Relaxed structures: F-43m BAs(111)B on R-3m SmSI(0001)

12 cells of BAs(111)B on 7 of SmSI(0001), with [1-21] along [41-50]; the film is strained by +3.0% and +3.0% in the plane and −0.6% along its normal. The learned potential PET-MAD placed the film on the substrate, for up to three pairs of terminations. DFT then relaxed up to 6 Å on each side of the interface, with the rest of the substrate held and the rest of the film rigid, and the same atoms of each slab alone.

The interface (96 As, 96 B, 28 I, 28 S and 28 Sm atoms), relaxed in r2SCAN+rVV10:
276
Lattice="-2.2784 11.8387 0 -9.1134 -7.8925 0 0 0 57.6" pbc="T T F"
I -6.835 -3.945 7.082
I -9.114 0.001 7.082
I -4.557 0.001 7.082
I 0 0.001 7.082
I -6.835 3.947 7.082
I -2.279 3.947 7.082
I -4.557 7.894 7.082
Sm -9.115 -5.262 9.026
Sm -6.836 -1.315 9.026
Sm -2.28 -1.315 9.026
Sm -9.114 2.631 9.026
Sm -4.558 2.631 9.026
Sm -6.836 6.577 9.026
Sm -2.28 6.577 9.026
S -9.113 -2.63 9.743
S -4.556 -2.63 9.743
S -6.834 1.316 9.743
S -2.277 1.316 9.743
S -9.113 5.262 9.743
S -4.556 5.262 9.743
S -2.277 9.209 9.743
S -9.113 -5.262 11.753
S -6.835 -1.315 11.753
S -2.278 -1.315 11.753
S -9.113 2.631 11.753
S -4.557 2.631 11.753
S -6.835 6.577 11.753
S -2.278 6.577 11.753
Sm -9.113 -2.631 12.514
Sm -4.557 -2.631 12.514
Sm -6.835 1.315 12.514
Sm -2.278 1.315 12.514
Sm -9.113 5.262 12.514
Sm -4.557 5.262 12.514
Sm -2.278 9.208 12.514
I -6.835 -3.946 14.517
I -9.113 0 14.517
I -4.557 0 14.517
I 0 0 14.517
I -6.835 3.946 14.517
I -2.278 3.946 14.517
I -4.557 7.892 14.517
I -9.113 -5.262 17.833
I -6.835 -1.315 17.833
I -2.278 -1.315 17.833
I -9.113 2.631 17.833
I -4.557 2.631 17.833
I -6.835 6.577 17.833
I -2.278 6.577 17.833
Sm -9.113 -2.631 19.835
Sm -4.557 -2.631 19.835
Sm -6.835 1.315 19.835
Sm -2.278 1.315 19.835
Sm -9.113 5.262 19.835
Sm -4.557 5.262 19.835
Sm -2.278 9.208 19.835
S -6.835 -3.946 20.597
S -9.113 0 20.597
S -4.557 0 20.597
S 0 0 20.597
S -6.835 3.946 20.597
S -2.278 3.946 20.597
S -4.557 7.892 20.597
S -4.561 -2.634 22.647
S -2.279 1.32 22.648
S -2.284 9.198 22.644
S -9.116 -2.629 22.657
S -6.83 1.322 22.655
S -9.104 5.254 22.656
S -4.564 5.259 22.665
Sm -6.834 -3.949 23.402
Sm -9.111 0.004 23.401
Sm -4.552 0 23.405
Sm -6.834 3.942 23.429
Sm -2.283 3.947 23.41
Sm -4.565 7.894 23.411
Sm -2.28 11.829 23.393
I -9.112 -5.268 25.334
I -6.813 -1.304 25.381
I -2.298 -1.33 25.357
I -9.131 2.594 25.379
I -4.534 2.617 25.436
I -6.857 6.584 25.437
I -2.275 6.614 25.402
As -8.1 -2.008 28.848
As -4.689 -1.347 28.829
As -6.951 1.245 28.823
As -5.805 4.58 28.83
As -4.67 7.827 28.826
As -9.237 -5.35 28.903
As -1.211 -0.684 28.865
As -9.255 3.942 28.864
As -2.445 5.185 28.857
B -6.572 -0.711 29.809
B -4.297 5.895 29.817
B -8.83 -7.319 29.861
B -8.63 -3.623 30.119
B -3.556 -2.684 30.093
B -9.886 -2.351 30.111
B -2.967 -1.004 30.096
B -8.127 2.594 30.095
B -6.37 2.878 30.096
B -1.248 3.824 30.128
B -7.49 4.259 30.109
B -4.085 9.483 30.105
As -8.85 -7.29 31.912
As -6.573 -0.71 31.881
As -4.297 5.876 31.886
As -7.769 -3.964 31.978
As -4.247 -3.293 31.967
As -9.996 -1.428 31.972
As -3.144 -0.115 31.972
As -8.806 1.97 31.965
As -5.499 2.597 31.966
As -1.969 3.268 31.988
As -7.694 5.15 31.975
As -3.221 9.18 31.974
B -7.341 -5.977 32.593
B -6.195 -2.665 32.592
B -8.462 -0.055 32.583
B -5.065 0.598 32.589
B -1.626 1.256 32.6
B -10.753 2.589 32.599
B -3.922 3.91 32.587
B -6.181 6.527 32.592
B -2.792 7.179 32.596
B -9.614 -3.337 32.769
B -2.779 -2.023 32.768
B -7.333 3.237 32.768
As -7.333 -5.97 34.719
As -9.611 -3.339 34.719
As -6.194 -2.681 34.719
As -2.776 -2.024 34.719
As -8.472 -0.05 34.719
As -5.055 0.607 34.719
As -1.637 1.265 34.719
As -10.751 2.58 34.719
As -7.333 3.238 34.719
As -3.916 3.896 34.719
As -6.194 6.527 34.719
As -2.776 7.184 34.719
B -9.232 -5.312 35.39
B -5.814 -4.654 35.39
B -8.092 -2.024 35.39
B -4.675 -1.366 35.39
B -1.257 -0.708 35.39
B -10.371 0.607 35.39
B -6.953 1.265 35.39
B -3.536 1.923 35.39
B -9.232 3.896 35.39
B -5.814 4.553 35.39
B -2.396 5.211 35.39
B -4.675 7.842 35.39
As -9.232 -5.312 37.464
As -5.814 -4.654 37.464
As -8.092 -2.024 37.464
As -4.675 -1.366 37.464
As -1.257 -0.708 37.464
As -10.371 0.607 37.464
As -6.953 1.265 37.464
As -3.536 1.923 37.464
As -9.232 3.896 37.464
As -5.814 4.553 37.464
As -2.397 5.211 37.464
As -4.675 7.842 37.464
B -8.852 -7.285 38.134
B -7.713 -3.997 38.134
B -4.295 -3.339 38.134
B -9.991 -1.366 38.134
B -6.573 -0.708 38.134
B -3.156 -0.05 38.134
B -8.852 1.923 38.134
B -5.434 2.58 38.134
B -2.017 3.238 38.134
B -7.713 5.211 38.134
B -4.295 5.869 38.134
B -3.156 9.158 38.134
As -8.852 -7.285 40.208
As -7.713 -3.997 40.208
As -4.295 -3.339 40.208
As -9.991 -1.366 40.208
As -6.574 -0.708 40.208
As -3.156 -0.05 40.208
As -8.852 1.923 40.208
As -5.434 2.58 40.208
As -2.017 3.238 40.208
As -7.713 5.211 40.208
As -4.295 5.869 40.208
As -3.156 9.157 40.208
B -7.333 -5.97 40.878
B -9.611 -3.339 40.878
B -6.194 -2.681 40.878
B -2.776 -2.023 40.878
B -8.472 -0.05 40.878
B -5.054 0.607 40.878
B -1.637 1.265 40.878
B -10.75 2.58 40.878
B -7.333 3.238 40.878
B -3.915 3.896 40.878
B -6.194 6.527 40.878
B -2.776 7.184 40.878
As -7.333 -5.97 42.952
As -9.611 -3.339 42.952
As -6.194 -2.681 42.952
As -2.776 -2.024 42.952
As -8.472 -0.05 42.952
As -5.055 0.607 42.952
As -1.637 1.265 42.952
As -10.751 2.58 42.952
As -7.333 3.238 42.952
As -3.916 3.896 42.952
As -6.194 6.527 42.952
As -2.776 7.184 42.952
B -9.232 -5.312 43.622
B -5.814 -4.654 43.622
B -8.092 -2.024 43.622
B -4.675 -1.366 43.622
B -1.257 -0.708 43.622
B -10.371 0.607 43.622
B -6.953 1.265 43.622
B -3.536 1.923 43.622
B -9.232 3.896 43.622
B -5.814 4.553 43.622
B -2.396 5.211 43.622
B -4.675 7.842 43.622
As -9.217 -5.29 45.703
As -5.862 -4.687 45.657
As -8.086 -1.98 45.732
As -4.705 -1.35 45.702
As -1.251 -0.665 45.732
As -10.419 0.575 45.657
As -6.939 1.287 45.703
As -3.584 1.89 45.657
As -9.261 3.911 45.702
As -5.808 4.597 45.732
As -2.426 5.227 45.702
As -4.661 7.864 45.703
B -4.345 -3.362 46.095
B -8.902 1.9 46.095
B -2.067 3.215 46.095
B -7.706 -3.942 46.437
B -9.998 -1.376 46.401
B -3.162 -0.06 46.401
B -5.428 2.635 46.437
B -7.719 5.201 46.401
B -3.149 9.212 46.437
B -8.87 -7.279 46.464
B -6.592 -0.702 46.464
B -4.313 5.875 46.464
As -4.293 -3.325 48.053
As -8.85 1.937 48.053
As -2.015 3.252 48.053
As -7.702 -3.977 48.62
As -10.006 -1.34 48.574
As -3.171 -0.025 48.574
As -5.423 2.6 48.62
As -7.728 5.237 48.574
As -3.145 9.178 48.62
As -8.881 -7.282 48.694
As -6.603 -0.705 48.694
As -4.324 5.872 48.694
B -7.322 -5.951 48.821
B -5.044 0.626 48.821
B -2.766 7.203 48.821
B -9.768 -3.42 49.008
B -2.933 -2.105 49.008
B -7.49 3.157 49.008
B -8.537 0.186 49.132
B -1.702 1.502 49.132
B -6.259 6.763 49.132
B -5.968 -2.747 49.157
B -10.525 2.515 49.157
B -3.69 3.83 49.157
As -4.454 -3.342 50.715
As -9.011 1.92 50.715
As -2.176 3.235 50.715

The strained slab of F-43m BAs(111)B alone (96 As and 96 B atoms), relaxed in r2SCAN+rVV10:
192
Lattice="-2.2784 11.8387 0 -9.1134 -7.8925 0 0 0 35.84" pbc="T T F"
As -9.242 -5.338 6.923
As -8.09 -2.019 6.923
As -4.708 -1.366 6.928
As -1.255 -0.702 6.928
As -6.962 1.238 6.927
As -9.264 3.896 6.93
As -5.811 4.56 6.926
As -2.429 5.211 6.927
As -4.685 7.815 6.927
B -8.852 -7.295 7.907
B -6.575 -0.72 7.908
B -4.295 5.858 7.908
B -8.65 -3.682 8.192
B -3.566 -2.705 8.191
B -9.819 -2.337 8.189
B -2.985 -1.021 8.191
B -8.122 2.557 8.192
B -6.372 2.894 8.194
B -1.287 3.872 8.189
B -7.54 4.241 8.191
B -4.095 9.472 8.194
As -8.859 -7.294 9.974
As -6.581 -0.718 9.975
As -4.301 5.861 9.975
As -7.783 -3.984 10.061
As -4.255 -3.305 10.062
As -9.989 -1.439 10.06
As -3.152 -0.121 10.062
As -8.811 1.955 10.063
As -5.504 2.592 10.063
As -1.978 3.273 10.06
As -7.709 5.14 10.062
As -3.226 9.172 10.063
B -7.352 -5.988 10.681
B -6.206 -2.676 10.681
B -8.467 -0.065 10.68
B -5.074 0.588 10.681
B -1.631 1.253 10.68
B -10.76 2.587 10.681
B -3.927 3.902 10.681
B -6.187 6.513 10.68
B -2.795 7.168 10.681
B -9.62 -3.348 10.858
B -2.785 -2.032 10.858
B -7.341 3.23 10.858
As -7.341 -5.978 12.808
As -9.619 -3.348 12.808
As -6.202 -2.69 12.808
As -2.784 -2.032 12.808
As -8.48 -0.059 12.808
As -5.062 0.599 12.808
As -1.645 1.256 12.808
As -10.758 2.572 12.808
As -7.341 3.229 12.808
As -3.923 3.887 12.808
As -6.202 6.518 12.808
As -2.784 7.176 12.808
B -9.239 -5.321 13.479
B -5.822 -4.663 13.479
B -8.1 -2.032 13.479
B -4.683 -1.374 13.479
B -1.265 -0.717 13.479
B -10.379 0.599 13.479
B -6.961 1.256 13.479
B -3.543 1.914 13.479
B -9.239 3.887 13.479
B -5.822 4.545 13.479
B -2.404 5.203 13.479
B -4.683 7.833 13.479
As -9.239 -5.321 15.552
As -5.822 -4.663 15.552
As -8.1 -2.032 15.552
As -4.683 -1.374 15.552
As -1.265 -0.717 15.552
As -10.379 0.599 15.552
As -6.961 1.256 15.552
As -3.544 1.914 15.552
As -9.239 3.887 15.552
As -5.822 4.545 15.552
As -2.404 5.202 15.552
As -4.683 7.833 15.552
B -8.86 -7.294 16.223
B -7.72 -4.005 16.223
B -4.303 -3.347 16.223
B -9.999 -1.374 16.223
B -6.581 -0.717 16.223
B -3.164 -0.059 16.223
B -8.86 1.914 16.223
B -5.442 2.572 16.223
B -2.025 3.229 16.223
B -7.72 5.203 16.223
B -4.303 5.86 16.223
B -3.164 9.149 16.223
As -8.86 -7.294 18.296
As -7.721 -4.005 18.296
As -4.303 -3.348 18.296
As -9.999 -1.375 18.296
As -6.581 -0.717 18.296
As -3.164 -0.059 18.296
As -8.86 1.914 18.296
As -5.442 2.572 18.296
As -2.025 3.229 18.296
As -7.721 5.203 18.296
As -4.303 5.86 18.296
As -3.164 9.149 18.296
B -7.341 -5.978 18.967
B -9.619 -3.347 18.967
B -6.202 -2.69 18.967
B -2.784 -2.032 18.967
B -8.48 -0.059 18.967
B -5.062 0.599 18.967
B -1.645 1.256 18.967
B -10.758 2.572 18.967
B -7.341 3.229 18.967
B -3.923 3.887 18.967
B -6.202 6.518 18.967
B -2.784 7.176 18.967
As -7.341 -5.978 21.04
As -9.619 -3.348 21.04
As -6.202 -2.69 21.04
As -2.784 -2.032 21.04
As -8.48 -0.059 21.04
As -5.062 0.599 21.04
As -1.645 1.256 21.04
As -10.758 2.572 21.04
As -7.341 3.229 21.04
As -3.923 3.887 21.04
As -6.202 6.518 21.04
As -2.784 7.176 21.04
B -9.239 -5.321 21.711
B -5.822 -4.663 21.711
B -8.1 -2.032 21.711
B -4.683 -1.374 21.711
B -1.265 -0.717 21.711
B -10.379 0.599 21.711
B -6.961 1.256 21.711
B -3.543 1.914 21.711
B -9.239 3.887 21.711
B -5.822 4.545 21.711
B -2.404 5.203 21.711
B -4.683 7.833 21.711
As -5.87 -4.695 23.746
As -10.427 0.566 23.746
As -3.592 1.882 23.746
As -9.225 -5.299 23.792
As -8.094 -1.989 23.82
As -4.713 -1.359 23.791
As -1.259 -0.673 23.82
As -6.947 1.278 23.792
As -9.269 3.903 23.791
As -5.816 4.588 23.82
As -2.434 5.218 23.791
As -4.668 7.856 23.792
B -4.353 -3.371 24.183
B -8.91 1.891 24.183
B -2.075 3.207 24.183
B -7.714 -3.951 24.526
B -10.005 -1.384 24.49
B -3.17 -0.069 24.49
B -5.435 2.626 24.526
B -7.727 5.193 24.49
B -3.157 9.203 24.526
B -8.878 -7.288 24.552
B -6.6 -0.711 24.552
B -4.321 5.866 24.552
As -4.301 -3.333 26.142
As -8.858 1.928 26.142
As -2.023 3.244 26.142
As -7.71 -3.985 26.709
As -10.014 -1.349 26.663
As -3.179 -0.033 26.663
As -5.431 2.592 26.709
As -7.736 5.229 26.663
As -3.153 9.169 26.709
As -8.889 -7.291 26.783
As -6.61 -0.713 26.783
As -4.332 5.863 26.783
B -7.33 -5.96 26.909
B -5.052 0.617 26.909
B -2.773 7.195 26.909
B -9.776 -3.429 27.096
B -2.941 -2.113 27.096
B -7.498 3.148 27.096
B -5.976 -2.755 27.245
B -8.545 0.177 27.221
B -1.71 1.493 27.221
B -10.533 2.506 27.245
B -3.698 3.822 27.245
B -6.267 6.755 27.221
As -4.462 -3.351 28.803
As -9.019 1.911 28.803
As -2.183 3.226 28.803

The interface (96 As, 96 B, 28 I, 28 S and 28 Sm atoms), relaxed in r2SCAN+rVV10:
276
Lattice="-2.2784 11.8387 0 -9.1134 -7.8925 0 0 0 56" pbc="T T F"
I -6.835 -3.945 7.305
I -9.114 0.001 7.305
I -4.557 0.001 7.305
I 0 0.001 7.305
I -6.835 3.947 7.305
I -2.279 3.947 7.305
I -4.557 7.894 7.305
Sm -9.115 -5.262 9.248
Sm -6.836 -1.315 9.248
Sm -2.28 -1.315 9.248
Sm -9.114 2.631 9.248
Sm -4.558 2.631 9.248
Sm -6.836 6.577 9.248
Sm -2.28 6.577 9.248
S -9.113 -2.63 9.966
S -4.556 -2.63 9.966
S -6.834 1.316 9.966
S -2.277 1.316 9.966
S -9.113 5.262 9.966
S -4.556 5.262 9.966
S -2.277 9.209 9.966
S -9.113 -5.262 11.975
S -6.835 -1.315 11.975
S -2.278 -1.315 11.975
S -9.113 2.631 11.975
S -4.557 2.631 11.975
S -6.835 6.577 11.975
S -2.278 6.577 11.975
Sm -9.113 -2.631 12.737
Sm -4.557 -2.631 12.737
Sm -6.835 1.315 12.737
Sm -2.278 1.315 12.737
Sm -9.113 5.262 12.737
Sm -4.557 5.262 12.737
Sm -2.278 9.208 12.737
I -6.835 -3.946 14.74
I -9.113 0 14.74
I -4.557 0 14.74
I 0 0 14.74
I -6.835 3.946 14.74
I -2.278 3.946 14.74
I -4.557 7.892 14.74
I -9.113 -5.262 18.055
I -6.835 -1.315 18.055
I -2.278 -1.315 18.055
I -9.113 2.631 18.055
I -4.557 2.631 18.055
I -6.835 6.577 18.055
I -2.278 6.577 18.055
Sm -9.113 -2.631 20.058
Sm -4.557 -2.631 20.058
Sm -6.835 1.315 20.058
Sm -2.278 1.315 20.058
Sm -9.113 5.262 20.058
Sm -4.557 5.262 20.058
Sm -2.278 9.208 20.058
S -6.835 -3.946 20.82
S -9.113 0 20.82
S -4.557 0 20.82
S 0 0 20.82
S -6.835 3.946 20.82
S -2.278 3.946 20.82
S -4.557 7.892 20.82
S -9.112 -2.635 22.888
S -4.561 -2.631 22.894
S -6.826 1.32 22.879
S -2.278 1.331 22.886
S -9.108 5.272 22.875
S -4.548 5.264 22.882
S -2.278 9.214 22.868
Sm -6.836 -3.948 23.647
Sm -9.118 0.003 23.624
Sm -4.548 0.005 23.643
Sm -0.004 0.008 23.626
Sm -6.824 3.952 23.629
Sm -4.548 7.897 23.642
Sm -2.277 3.957 23.661
I -6.86 -1.263 25.615
I -2.25 -1.338 25.615
I -9.12 2.67 25.561
I -2.286 6.611 25.64
I -9.09 -5.264 25.669
I -4.529 2.636 25.653
I -6.831 6.551 25.656
B -6.104 -3.171 28.724
B -7.188 2.724 28.744
B -10.621 2.09 28.827
As -8.694 1.362 29.025
As -3.103 -0.454 29.213
As -4.196 5.454 29.224
As -9.93 -1.833 29.254
As -1.932 2.786 29.251
As -7.591 -4.438 29.412
As -6.479 -1.269 29.449
As -5.361 2.118 29.435
As -11.082 4.075 29.367
As -7.579 4.689 29.368
As -6.537 8.059 29.424
As -3.061 8.728 29.398
B -9.58 -3.762 30.047
B -2.732 -2.34 30.049
B -8.422 -0.619 30.035
B -3.809 3.523 30.046
B -9.479 5.338 30.029
B -6.063 6.029 30.044
B -2.656 6.703 30.048
B -4.955 0.088 30.065
B -1.652 0.819 30.061
B -6.108 -3.173 30.43
B -7.212 2.857 30.404
B -10.892 2.259 30.451
As -9.534 -3.789 32.145
As -8.395 -0.489 32.148
As -1.563 0.817 32.148
As -3.843 3.445 32.143
As -2.703 6.741 32.148
As -4.986 0.152 32.166
As -9.53 5.412 32.156
As -6.124 6.069 32.154
As -4.987 9.366 32.156
As -7.268 2.77 32.342
As -6.123 -3.138 32.367
As -10.679 2.131 32.361
B -9.163 -5.762 32.845
B -3.461 1.476 32.845
B -2.323 4.759 32.834
B -4.601 7.391 32.845
B -8.049 -2.467 32.881
B -4.585 -1.804 32.887
B -10.295 0.125 32.874
B -6.875 0.784 32.889
B -9.164 3.473 32.914
B -5.72 4.118 32.883
B -8.01 6.708 32.889
B -3.501 10.696 32.896
As -9.161 -5.757 34.947
As -8.021 -2.468 34.947
As -4.604 -1.811 34.947
As -10.3 0.162 34.947
As -6.882 0.82 34.947
As -3.465 1.478 34.947
As -9.161 3.451 34.947
As -5.743 4.109 34.947
As -2.325 4.766 34.947
As -8.021 6.74 34.947
As -4.604 7.397 34.947
As -3.465 10.686 34.947
B -7.641 -4.441 35.617
B -9.92 -1.811 35.617
B -6.502 -1.153 35.617
B -3.085 -0.495 35.617
B -8.781 1.478 35.617
B -5.363 2.136 35.617
B -1.946 2.793 35.617
B -11.059 4.109 35.617
B -7.642 4.767 35.617
B -4.224 5.424 35.617
B -6.502 8.055 35.617
B -3.085 8.713 35.617
As -7.642 -4.441 37.691
As -9.92 -1.811 37.691
As -6.502 -1.153 37.691
As -3.085 -0.495 37.691
As -8.781 1.478 37.691
As -5.363 2.136 37.691
As -1.946 2.793 37.691
As -11.059 4.109 37.691
As -7.642 4.766 37.691
As -4.224 5.424 37.691
As -6.502 8.055 37.691
As -3.085 8.713 37.691
B -9.54 -3.784 38.361
B -6.123 -3.126 38.361
B -8.401 -0.495 38.361
B -4.983 0.163 38.361
B -1.566 0.82 38.361
B -10.679 2.136 38.361
B -7.262 2.793 38.361
B -3.844 3.451 38.361
B -9.54 5.424 38.361
B -6.123 6.082 38.361
B -2.705 6.74 38.361
B -4.983 9.37 38.361
As -9.54 -3.784 40.435
As -6.123 -3.126 40.435
As -8.401 -0.495 40.435
As -4.984 0.162 40.435
As -1.566 0.82 40.435
As -10.679 2.136 40.435
As -7.262 2.793 40.435
As -3.844 3.451 40.435
As -9.54 5.424 40.435
As -6.123 6.082 40.435
As -2.705 6.739 40.435
As -4.984 9.37 40.435
B -9.16 -5.757 41.105
B -8.021 -2.468 41.105
B -4.604 -1.811 41.105
B -10.3 0.163 41.105
B -6.882 0.82 41.105
B -3.465 1.478 41.105
B -9.16 3.451 41.105
B -5.743 4.109 41.105
B -2.325 4.766 41.105
B -8.021 6.74 41.105
B -4.604 7.397 41.105
B -3.465 10.686 41.105
As -9.161 -5.757 43.179
As -8.021 -2.468 43.179
As -4.604 -1.811 43.179
As -10.3 0.162 43.179
As -6.882 0.82 43.179
As -3.465 1.478 43.179
As -9.161 3.451 43.179
As -5.743 4.109 43.179
As -2.325 4.766 43.179
As -8.021 6.74 43.179
As -4.604 7.397 43.179
As -3.465 10.686 43.179
B -7.641 -4.441 43.849
B -9.92 -1.811 43.849
B -6.502 -1.153 43.849
B -3.085 -0.495 43.849
B -8.781 1.478 43.849
B -5.363 2.136 43.849
B -1.946 2.793 43.849
B -11.059 4.109 43.849
B -7.642 4.767 43.849
B -4.224 5.424 43.849
B -6.502 8.055 43.849
B -3.085 8.713 43.849
As -7.646 -4.444 45.913
As -9.926 -1.817 45.913
As -6.502 -1.157 45.913
As -3.091 -0.501 45.913
As -8.786 1.478 45.913
As -5.368 2.133 45.913
As -1.951 2.794 45.913
As -11.059 4.104 45.913
As -7.647 4.76 45.913
As -4.224 5.42 45.913
As -6.507 8.055 45.913
As -3.089 8.71 45.913
B -8.403 -0.499 46.541
B -1.568 0.816 46.541
B -6.125 6.078 46.541
B -9.548 -3.786 46.599
B -6.122 -3.127 46.598
B -4.984 0.154 46.596
B -10.679 2.134 46.598
B -7.269 2.791 46.599
B -3.844 3.45 46.598
B -9.541 5.416 46.596
B -2.706 6.731 46.596
B -4.991 9.368 46.599
As -8.406 -0.5 48.678
As -1.572 0.815 48.678
As -6.128 6.077 48.678
As -9.638 -3.755 48.756
As -6.052 -3.066 48.752
As -4.972 0.069 48.754
As -10.609 2.196 48.752
As -7.36 2.822 48.756
As -3.773 3.511 48.752
As -9.528 5.331 48.754
As -2.693 6.646 48.754
As -5.081 9.399 48.756
B -9.097 -5.699 48.873
B -8.007 -2.564 48.876
B -10.391 0.191 48.872
B -6.819 0.878 48.873
B -3.556 1.506 48.872
B -5.729 4.013 48.876
B -8.113 6.768 48.872
B -4.54 7.455 48.873
B -3.45 10.59 48.876

The strained slab of F-43m BAs(111)B alone (96 As and 96 B atoms), relaxed in r2SCAN+rVV10:
192
Lattice="-2.2784 11.8387 0 -9.1134 -7.8925 0 0 0 33.6" pbc="T T F"
B -4.961 0.198 6.714
B -9.517 5.459 6.713
B -2.683 6.775 6.713
As -8.758 1.513 7.193
As -1.922 2.829 7.193
As -6.478 8.09 7.192
As -7.609 -4.454 7.429
As -9.943 -1.759 7.429
As -6.442 -1.086 7.428
As -3.108 -0.444 7.43
As -5.331 2.123 7.429
As -10.999 4.176 7.428
As -7.664 4.817 7.429
As -4.164 5.491 7.429
As -3.052 8.7 7.429
B -9.599 -3.821 8.058
B -5.994 -3.128 8.057
B -8.397 -0.352 8.058
B -1.563 0.964 8.057
B -10.551 2.135 8.058
B -7.322 2.755 8.058
B -3.716 3.45 8.058
B -6.119 6.226 8.057
B -5.043 9.332 8.058
B -4.958 0.197 8.424
B -9.515 5.459 8.424
B -2.68 6.774 8.424
As -9.517 -3.748 10.166
As -6.099 -3.092 10.165
As -8.378 -0.46 10.166
As -1.542 0.856 10.165
As -10.656 2.171 10.165
As -7.238 2.828 10.166
As -3.821 3.486 10.165
As -6.099 6.117 10.165
As -4.96 9.405 10.165
As -4.96 0.197 10.367
As -9.517 5.459 10.367
As -2.682 6.774 10.367
B -9.161 -5.713 10.892
B -7.997 -2.434 10.858
B -4.576 -1.801 10.891
B -10.258 0.214 10.891
B -6.883 0.863 10.892
B -3.422 1.529 10.891
B -9.132 3.461 10.891
B -5.719 4.143 10.858
B -2.297 4.776 10.891
B -7.979 6.79 10.891
B -4.604 7.44 10.892
B -3.441 10.721 10.858
As -9.137 -5.723 12.957
As -7.998 -2.434 12.957
As -4.58 -1.776 12.957
As -10.276 0.197 12.957
As -6.859 0.855 12.957
As -3.441 1.512 12.957
As -9.137 3.485 12.957
As -5.72 4.143 12.957
As -2.302 4.801 12.957
As -7.998 6.774 12.957
As -4.58 7.432 12.957
As -3.441 10.72 12.957
B -7.618 -4.407 13.627
B -9.896 -1.776 13.627
B -6.479 -1.118 13.627
B -3.061 -0.461 13.627
B -8.757 1.512 13.627
B -5.34 2.17 13.627
B -1.922 2.828 13.627
B -11.036 4.143 13.627
B -7.618 4.801 13.627
B -4.2 5.459 13.627
B -6.479 8.089 13.627
B -3.061 8.747 13.627
As -7.618 -4.407 15.701
As -9.897 -1.776 15.701
As -6.479 -1.119 15.701
As -3.062 -0.461 15.701
As -8.757 1.512 15.701
As -5.34 2.17 15.701
As -1.922 2.828 15.701
As -11.036 4.143 15.701
As -7.618 4.801 15.701
As -4.201 5.458 15.701
As -6.479 8.089 15.701
As -3.062 8.747 15.701
B -9.517 -3.749 16.371
B -6.099 -3.092 16.371
B -8.377 -0.461 16.371
B -4.96 0.197 16.371
B -1.542 0.855 16.371
B -10.656 2.17 16.371
B -7.238 2.828 16.371
B -3.821 3.486 16.371
B -9.517 5.459 16.371
B -6.099 6.116 16.371
B -2.682 6.774 16.371
B -4.96 9.405 16.371
As -9.517 -3.749 18.445
As -6.099 -3.092 18.445
As -8.378 -0.461 18.445
As -4.96 0.197 18.445
As -1.543 0.855 18.445
As -10.656 2.17 18.445
As -7.238 2.828 18.445
As -3.821 3.485 18.445
As -9.517 5.458 18.445
As -6.099 6.116 18.445
As -2.682 6.774 18.445
As -4.96 9.405 18.445
B -9.137 -5.722 19.115
B -7.998 -2.434 19.115
B -4.58 -1.776 19.115
B -10.276 0.197 19.115
B -6.859 0.855 19.115
B -3.441 1.512 19.115
B -9.137 3.486 19.115
B -5.719 4.143 19.115
B -2.302 4.801 19.115
B -7.998 6.774 19.115
B -4.58 7.432 19.115
B -3.441 10.72 19.115
As -9.137 -5.723 21.189
As -7.998 -2.434 21.189
As -4.58 -1.776 21.189
As -10.276 0.197 21.189
As -6.859 0.855 21.189
As -3.441 1.512 21.189
As -9.137 3.485 21.189
As -5.72 4.143 21.189
As -2.302 4.801 21.189
As -7.998 6.774 21.189
As -4.58 7.432 21.189
As -3.441 10.72 21.189
B -7.618 -4.407 21.859
B -9.896 -1.776 21.859
B -6.479 -1.118 21.859
B -3.061 -0.461 21.859
B -8.757 1.512 21.859
B -5.34 2.17 21.859
B -1.922 2.828 21.859
B -11.036 4.143 21.859
B -7.618 4.801 21.859
B -4.2 5.459 21.859
B -6.479 8.089 21.859
B -3.061 8.747 21.859
As -7.623 -4.41 23.922
As -9.902 -1.782 23.923
As -6.479 -1.123 23.922
As -3.067 -0.467 23.923
As -8.762 1.513 23.923
As -5.344 2.167 23.922
As -1.927 2.828 23.923
As -11.036 4.138 23.922
As -7.624 4.795 23.923
As -4.2 5.454 23.922
As -6.484 8.09 23.923
As -3.066 8.744 23.922
B -9.524 -3.752 24.609
B -6.099 -3.093 24.607
B -8.38 -0.465 24.55
B -4.961 0.189 24.606
B -1.545 0.851 24.55
B -10.656 2.169 24.607
B -7.246 2.825 24.609
B -3.821 3.484 24.607
B -9.517 5.45 24.606
B -6.102 6.112 24.55
B -2.682 6.766 24.606
B -4.968 9.402 24.609
As -8.383 -0.465 26.688
As -1.548 0.85 26.688
As -6.105 6.112 26.688
As -9.615 -3.721 26.765
As -6.028 -3.031 26.762
As -2.78 -2.405 26.765
As -4.948 0.103 26.763
As -10.585 2.23 26.762
As -7.336 2.856 26.765
As -3.75 3.546 26.762
As -9.505 5.365 26.763
As -2.67 6.68 26.763
B -9.074 -5.665 26.883
B -7.984 -2.53 26.885
B -10.368 0.225 26.882
B -6.795 0.912 26.883
B -3.533 1.54 26.882
B -5.705 4.048 26.885
B -8.09 6.802 26.882
B -4.517 7.489 26.883
B -3.427 10.624 26.885
